Relaxed structures: I41md NbP(101) on Im-3m Cs(110)

4 cells of NbP(101) on 3 of Cs(110), with [11-1] along [001]; the film is strained by +3.1% and −1.4% in the plane and −0.5% along its normal. The learned potential PET-MAD placed the film on the substrate, for up to three pairs of terminations. DFT then relaxed up to 6 Å on each side of the interface, with the rest of the substrate held and the rest of the film rigid, and the same atoms of each slab alone.

The interface (9 Cs, 32 Nb and 32 P atoms), relaxed in r2SCAN+rVV10:
73
Lattice="3.5568 5.0301 0 -12.4488 5.0301 0 0 0 38.4" pbc="T T F"
Cs -7.112 5.029 7.537
Cs -1.777 5.029 7.537
Cs -8.891 10.059 7.537
Cs -3.557 2.515 11.886
Cs 1.778 2.515 11.886
Cs -5.335 7.545 11.886
Cs -0.403 0.258 17.247
Cs -8.454 4.167 17.248
Cs -0.913 6.491 17.242
P -3.07 4.093 19.349
P -9.412 6.672 19.344
P -0.032 2.903 19.371
P -6.154 5.37 19.35
P 1.112 5.905 20.141
P -2.017 7.165 20.26
P -8.221 9.654 20.284
P -5.136 8.383 20.375
Nb 2.022 3.546 20.71
Nb -1.068 4.81 20.724
Nb -4.171 6.038 20.7
Nb -7.323 7.281 20.672
Nb -0.393 1.564 21.433
Nb -3.498 2.823 21.435
Nb -6.617 4.092 21.455
Nb -9.721 5.345 21.459
P 0.31 3.744 22.569
P -2.806 5.001 22.57
P -5.917 6.27 22.567
P -9.02 7.526 22.565
P -2.112 1.766 23.354
P -5.225 3.025 23.361
P -8.335 4.287 23.38
P -11.446 5.543 23.366
Nb 2.362 4.427 23.876
Nb -0.752 5.681 23.877
Nb -3.863 6.943 23.878
Nb -6.975 8.203 23.879
Nb -0.065 2.431 24.692
Nb -3.177 3.688 24.692
Nb -6.29 4.946 24.692
Nb -9.402 6.203 24.692
P 0.65 4.637 25.745
P -2.462 5.895 25.745
P -5.574 7.152 25.745
P -8.687 8.41 25.745
P -1.754 2.692 26.559
P -4.866 3.949 26.559
P -7.979 5.207 26.559
P -11.091 6.465 26.559
Nb 2.708 5.351 27.025
Nb -0.404 6.609 27.025
Nb -3.516 7.866 27.025
Nb -6.628 9.124 27.025
Nb 0.269 3.325 27.924
Nb -2.843 4.583 27.924
Nb -5.956 5.84 27.924
Nb -9.068 7.098 27.924
P 0.994 5.581 28.819
P -2.118 6.839 28.819
P -5.23 8.096 28.819
P -8.343 9.354 28.819
P -1.439 3.527 29.912
P -4.551 4.784 29.912
P -7.664 6.042 29.912
P -10.776 7.299 29.912
Nb -0.557 1.1 30.148
Nb -3.669 2.357 30.148
Nb -6.781 3.615 30.148
Nb -9.893 4.872 30.148
Nb 0.702 4.397 30.85
Nb -2.41 5.655 30.85
Nb -5.522 6.913 30.85
Nb -8.634 8.17 30.85

The strained slab of I41md NbP(101) alone (32 Nb and 32 P atoms), relaxed in r2SCAN+rVV10:
64
Lattice="3.5568 5.0301 0 -12.4488 5.0301 0 0 0 25.6" pbc="T T F"
P -0.057 2.797 7.114
P -3.169 4.055 7.114
P -6.282 5.312 7.114
P -9.394 6.57 7.114
P 1.086 5.863 7.895
P -2.026 7.121 7.895
P -5.138 8.378 7.895
P -8.25 9.636 7.895
Nb 2.012 3.493 8.332
Nb -1.1 4.751 8.332
Nb -4.212 6.008 8.332
Nb -7.324 7.266 8.332
Nb -0.43 1.492 9.116
Nb -3.542 2.75 9.116
Nb -6.654 4.007 9.116
Nb -9.766 5.265 9.116
P 0.293 3.714 10.22
P -2.819 4.971 10.22
P -5.931 6.229 10.22
P -9.044 7.486 10.22
P -2.132 1.731 11.053
P -5.245 2.989 11.053
P -8.357 4.246 11.053
P -11.469 5.504 11.053
Nb 2.337 4.39 11.549
Nb -0.775 5.648 11.549
Nb -3.887 6.905 11.549
Nb -7 8.163 11.549
Nb -0.087 2.395 12.362
Nb -3.2 3.653 12.362
Nb -6.312 4.91 12.362
Nb -9.424 6.168 12.362
P 0.628 4.602 13.416
P -2.484 5.859 13.416
P -5.597 7.117 13.416
P -8.709 8.374 13.416
P -1.776 2.656 14.23
P -4.889 3.914 14.23
P -8.001 5.171 14.23
P -11.113 6.429 14.23
Nb 2.686 5.316 14.696
Nb -0.426 6.573 14.696
Nb -3.539 7.831 14.696
Nb -6.651 9.088 14.696
Nb 0.247 3.29 15.594
Nb -2.866 4.547 15.594
Nb -5.978 5.805 15.594
Nb -9.09 7.062 15.594
P 0.972 5.546 16.49
P -2.14 6.803 16.49
P -5.253 8.061 16.49
P -8.365 9.318 16.49
P -1.462 3.491 17.583
P -4.574 4.749 17.583
P -7.686 6.006 17.583
P -10.798 7.264 17.583
Nb -0.579 1.064 17.819
Nb -3.691 2.322 17.819
Nb -6.803 3.579 17.819
Nb -9.915 4.837 17.819
Nb 0.68 4.362 18.521
Nb -2.432 5.619 18.521
Nb -5.544 6.877 18.521
Nb -8.657 8.135 18.521

The interface (9 Cs, 32 Nb and 32 P atoms), relaxed in r2SCAN+rVV10:
73
Lattice="3.5568 5.0301 0 -12.4488 5.0301 0 0 0 38.4" pbc="T T F"
Cs -7.112 5.029 7.579
Cs -1.777 5.029 7.579
Cs -8.891 10.059 7.579
Cs -3.557 2.515 11.929
Cs 1.778 2.515 11.929
Cs -5.335 7.545 11.929
Cs -0.307 2.499 16.443
Cs -8.796 5.686 16.429
Cs -4.441 4.599 16.498
P -1.875 0.782 18.941
P -4.963 2.064 18.899
P -8.067 3.329 18.875
P -11.198 4.597 18.87
Nb -0.517 4.839 19.568
Nb -3.597 6.118 19.591
Nb -6.71 7.374 19.56
Nb -9.829 8.603 19.564
Nb 0.182 1.445 20.245
Nb -2.927 2.716 20.231
Nb -6.05 3.978 20.239
Nb -9.166 5.222 20.253
P 0.853 3.655 21.282
P -2.26 4.912 21.295
P -5.378 6.178 21.285
P -8.478 7.428 21.28
P -1.552 1.672 22.088
P -4.663 2.931 22.082
P -7.775 4.188 22.088
P -10.889 5.445 22.093
Nb 2.912 4.332 22.604
Nb -0.2 5.592 22.606
Nb -3.313 6.852 22.608
Nb -6.424 8.11 22.607
Nb 0.49 2.34 23.416
Nb -2.623 3.595 23.416
Nb -5.733 4.855 23.414
Nb -8.845 6.114 23.416
P 1.199 4.542 24.473
P -1.914 5.8 24.473
P -5.026 7.057 24.473
P -8.138 8.315 24.473
P -1.229 2.547 25.279
P -4.341 3.804 25.279
P -7.453 5.062 25.279
P -10.566 6.319 25.279
Nb -0.313 0.194 25.785
Nb -3.425 1.452 25.785
Nb -6.537 2.709 25.785
Nb -9.649 3.967 25.785
Nb 0.807 3.215 26.603
Nb -2.305 4.473 26.603
Nb -5.417 5.73 26.603
Nb -8.529 6.988 26.603
P 1.527 5.445 27.614
P -1.585 6.702 27.614
P -4.697 7.96 27.614
P -7.81 9.217 27.614
P -0.9 3.431 28.515
P -4.013 4.688 28.515
P -7.125 5.946 28.515
P -10.237 7.204 28.515
Nb -0.007 1.036 28.998
Nb -3.12 2.293 28.998
Nb -6.232 3.551 28.998
Nb -9.344 4.808 28.998
Nb 1.179 4.191 29.635
Nb -1.933 5.448 29.635
Nb -5.045 6.706 29.635
Nb -8.157 7.963 29.635
P -1.819 1.157 30.84
P -4.931 2.415 30.84
P -8.044 3.672 30.84
P -11.156 4.93 30.84

The strained slab of I41md NbP(101) alone (32 Nb and 32 P atoms), relaxed in r2SCAN+rVV10:
64
Lattice="3.5568 5.0301 0 -12.4488 5.0301 0 0 0 25.6" pbc="T T F"
P -1.885 0.772 6.887
P -4.997 2.03 6.888
P -8.109 3.288 6.887
P -11.221 4.545 6.888
Nb -0.526 4.795 7.381
Nb -3.639 6.053 7.381
Nb -6.751 7.311 7.382
Nb -9.863 8.568 7.382
Nb 0.165 1.43 8.133
Nb -2.947 2.687 8.133
Nb -6.06 3.945 8.133
Nb -9.172 5.202 8.133
P 0.844 3.661 9.137
P -2.268 4.918 9.137
P -5.38 6.175 9.137
P -8.493 7.433 9.137
P -1.561 1.672 9.983
P -4.673 2.929 9.983
P -7.785 4.187 9.983
P -10.897 5.444 9.983
Nb 2.905 4.335 10.471
Nb -0.207 5.593 10.471
Nb -3.32 6.85 10.471
Nb -6.432 8.108 10.471
Nb 0.486 2.35 11.28
Nb -2.626 3.607 11.28
Nb -5.738 4.865 11.28
Nb -8.85 6.123 11.28
P 1.195 4.552 12.343
P -1.917 5.81 12.343
P -5.029 7.067 12.343
P -8.141 8.325 12.343
P -1.232 2.557 13.149
P -4.345 3.814 13.149
P -7.457 5.072 13.149
P -10.569 6.329 13.149
Nb -0.316 0.204 13.655
Nb -3.428 1.462 13.655
Nb -6.54 2.719 13.655
Nb -9.653 3.977 13.655
Nb 0.804 3.225 14.473
Nb -2.308 4.482 14.473
Nb -5.42 5.74 14.473
Nb -8.532 6.997 14.473
P 1.524 5.455 15.484
P -1.588 6.712 15.484
P -4.701 7.97 15.484
P -7.813 9.227 15.484
P -0.904 3.441 16.385
P -4.016 4.698 16.385
P -7.128 5.956 16.385
P -10.24 7.213 16.385
Nb -0.011 1.046 16.868
Nb -3.123 2.303 16.868
Nb -6.235 3.561 16.868
Nb -9.347 4.818 16.868
Nb 1.176 4.201 17.505
Nb -1.936 5.458 17.505
Nb -5.048 6.716 17.505
Nb -8.161 7.973 17.505
P -1.822 1.167 18.71
P -4.935 2.425 18.71
P -8.047 3.682 18.71
P -11.159 4.94 18.71
